Relaxed structures from a DFT study of N on Se's site next to interstitial H in WSe2 (P63/mmc); 2H polytype, at the measured lattice

They can include metastable forms, forms that only their symmetry keeps from distorting, and reference structures, such as a clean host or a free molecule. Many lattices were held, and may come from another functional. Learned potentials proposed many of the starting structures, and made any amorphous part.

A supercell with the defect (1 H, 1 N, 47 Se and 24 W atoms), relaxed in r2SCAN:
73
Lattice="-9.846 5.6846 0 -9.846 -5.6846 0 3.282 0 12.96" pbc="T T T"
Se -8.195 -4.739 1.564
Se -13.118 -1.894 1.564
Se -9.834 -1.894 1.564
Se -6.555 -1.896 1.563
Se -3.274 -1.895 1.563
Se -14.758 0.946 1.564
Se -11.476 0.947 1.563
Se -1.633 0.947 1.563
Se -8.189 0.95 1.567
Se -4.918 0.951 1.567
Se -9.834 3.789 1.564
Se -6.555 3.782 1.566
W -9.833 -3.789 3.229
W -6.552 -3.79 3.23
W -14.758 -0.948 3.23
W -11.474 -0.946 3.23
W -8.191 -0.947 3.231
W -4.913 -0.948 3.23
W -1.629 -0.948 3.229
W -13.115 1.895 3.23
W -9.833 1.895 3.231
W -6.553 1.896 3.241
W -3.27 1.896 3.231
W -8.192 4.736 3.231
Se -8.194 -4.737 4.897
Se -13.116 -1.892 4.894
Se -9.835 -1.894 4.897
Se -6.552 -1.897 4.898
Se -3.271 -1.896 4.896
Se -14.758 0.948 4.896
Se -11.475 0.947 4.898
Se -8.197 0.946 4.902
Se -4.912 0.945 4.897
Se -1.627 0.945 4.894
Se -9.836 3.791 4.897
Se -6.553 3.792 4.902
Se -3.29 1.894 7.922
Se -9.857 -3.795 8.059
Se -6.573 -3.791 8.082
Se -14.775 -0.944 8.059
Se -11.501 -0.948 8.059
Se -8.207 -0.944 8.071
Se -4.933 -0.943 8.059
Se -1.646 -0.946 8.061
Se -13.136 1.89 8.072
Se -9.855 1.897 8.081
Se -6.571 1.892 8.059
Se -8.217 4.74 8.07
W -8.228 -4.738 9.739
W -13.141 -1.978 9.682
W -9.859 -1.897 9.722
W -6.566 -1.884 9.737
W -3.292 -1.89 9.725
W -14.772 0.936 9.739
W -11.502 0.936 9.738
W -8.202 0.948 9.738
W -4.861 0.99 9.682
W -1.723 0.987 9.684
W -9.861 3.801 9.74
W -6.568 3.787 9.726
N -3.292 1.896 10.747
Se -9.92 -3.791 11.381
Se -6.572 -3.789 11.401
Se -14.742 -1.002 11.384
Se -11.53 -1.002 11.38
Se -8.215 -0.949 11.398
Se -4.902 -0.889 11.381
Se -1.679 -0.889 11.383
Se -13.135 1.898 11.4
Se -9.852 1.896 11.401
Se -6.509 1.893 11.383
Se -8.209 4.735 11.401
H -3.294 1.897 11.764

A supercell with the defect (1 H, 1 N, 47 Se and 24 W atoms), relaxed in HSE06:
73
Lattice="-9.846 5.6846 0 -9.846 -5.6846 0 3.282 0 12.96" pbc="T T T"
Se -8.192 -4.739 1.577
Se -13.115 -1.895 1.578
Se -9.831 -1.894 1.577
Se -6.552 -1.895 1.578
Se -3.271 -1.895 1.576
Se -14.756 0.947 1.577
Se -11.474 0.947 1.577
Se -8.187 0.949 1.582
Se -1.63 0.947 1.577
Se -4.915 0.951 1.582
Se -9.831 3.789 1.577
Se -6.552 3.782 1.582
W -9.831 -3.789 3.23
W -6.55 -3.79 3.23
W -14.756 -0.948 3.231
W -11.472 -0.947 3.231
W -8.19 -0.947 3.233
W -4.91 -0.948 3.231
W -1.627 -0.949 3.229
W -13.114 1.895 3.231
W -9.832 1.895 3.232
W -6.551 1.895 3.242
W -3.268 1.896 3.233
W -8.191 4.736 3.232
Se -8.191 -4.737 4.885
Se -13.114 -1.892 4.884
Se -9.833 -1.895 4.885
Se -6.55 -1.897 4.886
Se -3.268 -1.896 4.884
Se -14.756 0.948 4.885
Se -11.473 0.947 4.885
Se -8.196 0.945 4.89
Se -4.909 0.945 4.887
Se -1.625 0.945 4.883
Se -9.834 3.79 4.886
Se -6.55 3.793 4.89
Se -3.292 1.895 7.935
Se -9.861 -3.795 8.072
Se -6.575 -3.791 8.093
Se -14.776 -0.945 8.071
Se -11.504 -0.948 8.071
Se -8.209 -0.944 8.081
Se -4.934 -0.942 8.071
Se -1.649 -0.944 8.073
Se -13.139 1.89 8.082
Se -9.857 1.898 8.093
Se -6.573 1.892 8.07
Se -8.22 4.74 8.081
W -8.23 -4.739 9.737
W -13.142 -1.98 9.683
W -9.861 -1.896 9.721
W -6.569 -1.883 9.736
W -3.294 -1.89 9.725
W -14.774 0.937 9.738
W -11.506 0.937 9.737
W -8.204 0.948 9.736
W -4.861 0.992 9.682
W -1.727 0.988 9.685
W -9.862 3.802 9.738
W -6.571 3.787 9.724
N -3.294 1.896 10.739
Se -9.919 -3.791 11.367
Se -6.575 -3.79 11.387
Se -14.746 -1 11.37
Se -11.531 -0.999 11.367
Se -8.218 -0.948 11.385
Se -4.906 -0.891 11.368
Se -1.68 -0.891 11.37
Se -13.138 1.898 11.387
Se -9.855 1.896 11.387
Se -6.514 1.892 11.368
Se -8.211 4.736 11.388
H -3.297 1.896 11.752

A supercell with the defect (1 H, 1 N, 47 Se and 24 W atoms), relaxed in PBEsol:
73
Lattice="-9.846 5.6846 0 -9.846 -5.6846 0 3.282 0 12.96" pbc="T T T"
Se -8.194 -4.738 1.561
Se -13.117 -1.895 1.563
Se -9.833 -1.894 1.562
Se -6.553 -1.895 1.562
Se -3.272 -1.895 1.561
Se -14.757 0.947 1.562
Se -11.475 0.947 1.561
Se -8.189 0.95 1.568
Se -4.914 0.95 1.568
Se -1.631 0.947 1.562
Se -9.832 3.789 1.562
Se -6.552 3.783 1.566
W -9.831 -3.789 3.231
W -6.55 -3.789 3.231
W -14.756 -0.947 3.232
W -11.472 -0.946 3.232
W -8.19 -0.947 3.234
W -4.91 -0.948 3.233
W -1.627 -0.948 3.23
W -13.113 1.895 3.231
W -9.832 1.896 3.233
W -6.551 1.895 3.244
W -3.268 1.896 3.234
W -8.19 4.737 3.232
Se -8.192 -4.737 4.902
Se -13.114 -1.892 4.901
Se -9.833 -1.895 4.902
Se -6.551 -1.897 4.904
Se -3.269 -1.896 4.902
Se -14.756 0.949 4.901
Se -11.474 0.947 4.903
Se -8.196 0.946 4.907
Se -4.909 0.945 4.905
Se -1.625 0.945 4.901
Se -9.834 3.791 4.902
Se -6.551 3.793 4.907
Se -3.291 1.894 7.915
Se -9.859 -3.795 8.055
Se -6.575 -3.792 8.076
Se -14.777 -0.944 8.053
Se -11.503 -0.948 8.054
Se -8.208 -0.943 8.065
Se -4.934 -0.944 8.053
Se -1.647 -0.946 8.056
Se -13.138 1.89 8.066
Se -9.857 1.898 8.075
Se -6.573 1.892 8.053
Se -8.219 4.74 8.065
W -8.229 -4.738 9.738
W -13.143 -1.979 9.681
W -9.86 -1.896 9.72
W -6.568 -1.885 9.735
W -3.294 -1.891 9.723
W -14.775 0.936 9.737
W -11.504 0.937 9.736
W -8.204 0.948 9.735
W -4.862 0.991 9.68
W -1.726 0.987 9.683
W -9.862 3.8 9.738
W -6.571 3.787 9.723
N -3.294 1.896 10.741
Se -9.919 -3.791 11.381
Se -6.573 -3.789 11.403
Se -14.745 -0.999 11.384
Se -11.532 -0.999 11.38
Se -8.217 -0.949 11.399
Se -4.906 -0.891 11.382
Se -1.679 -0.892 11.384
Se -13.137 1.898 11.402
Se -9.854 1.895 11.403
Se -6.514 1.891 11.383
Se -8.21 4.735 11.403
H -3.296 1.897 11.769

A supercell with the defect (1 H, 1 N, 47 Se and 24 W atoms), relaxed in RPBE:
73
Lattice="-9.846 5.6846 0 -9.846 -5.6846 0 3.282 0 12.96" pbc="T T T"
Se -8.197 -4.738 1.539
Se -13.12 -1.894 1.54
Se -9.836 -1.894 1.54
Se -6.556 -1.896 1.54
Se -3.275 -1.895 1.539
Se -14.761 0.946 1.539
Se -11.478 0.947 1.54
Se -4.92 0.95 1.542
Se -1.634 0.947 1.541
Se -8.191 0.951 1.541
Se -9.837 3.788 1.539
Se -6.556 3.781 1.542
W -9.834 -3.789 3.23
W -6.554 -3.791 3.23
W -14.759 -0.948 3.23
W -11.475 -0.947 3.23
W -8.193 -0.946 3.231
W -4.913 -0.948 3.23
W -1.631 -0.949 3.229
W -13.117 1.895 3.23
W -9.834 1.895 3.23
W -6.555 1.895 3.24
W -3.273 1.896 3.23
W -8.194 4.736 3.23
Se -8.196 -4.739 4.921
Se -13.119 -1.892 4.919
Se -9.836 -1.895 4.921
Se -6.555 -1.897 4.921
Se -3.274 -1.897 4.921
Se -14.76 0.948 4.921
Se -11.477 0.947 4.92
Se -8.199 0.946 4.925
Se -4.914 0.945 4.922
Se -1.63 0.945 4.917
Se -9.837 3.79 4.921
Se -6.555 3.792 4.923
Se -3.288 1.895 7.906
Se -9.854 -3.795 8.036
Se -14.773 -0.944 8.036
Se -11.499 -0.947 8.034
Se -8.205 -0.943 8.046
Se -4.932 -0.943 8.036
Se -1.644 -0.946 8.036
Se -13.134 1.891 8.046
Se -6.57 1.892 8.034
Se -8.215 4.741 8.046
Se -6.571 -3.791 8.058
Se -9.853 1.898 8.056
W -8.225 -4.738 9.739
W -13.139 -1.973 9.685
W -9.857 -1.896 9.721
W -6.565 -1.885 9.737
W -3.29 -1.891 9.725
W -14.771 0.937 9.738
W -11.501 0.937 9.736
W -8.201 0.949 9.736
W -4.863 0.989 9.685
W -1.718 0.984 9.687
W -9.86 3.801 9.738
W -6.567 3.787 9.726
N -3.29 1.896 10.765
Se -9.915 -3.791 11.404
Se -6.569 -3.789 11.425
Se -14.741 -0.998 11.408
Se -11.527 -0.998 11.403
Se -8.215 -0.949 11.421
Se -4.902 -0.892 11.406
Se -1.675 -0.892 11.407
Se -13.133 1.898 11.423
Se -9.851 1.896 11.423
Se -6.51 1.892 11.406
Se -8.207 4.735 11.424
H -3.291 1.897 11.785
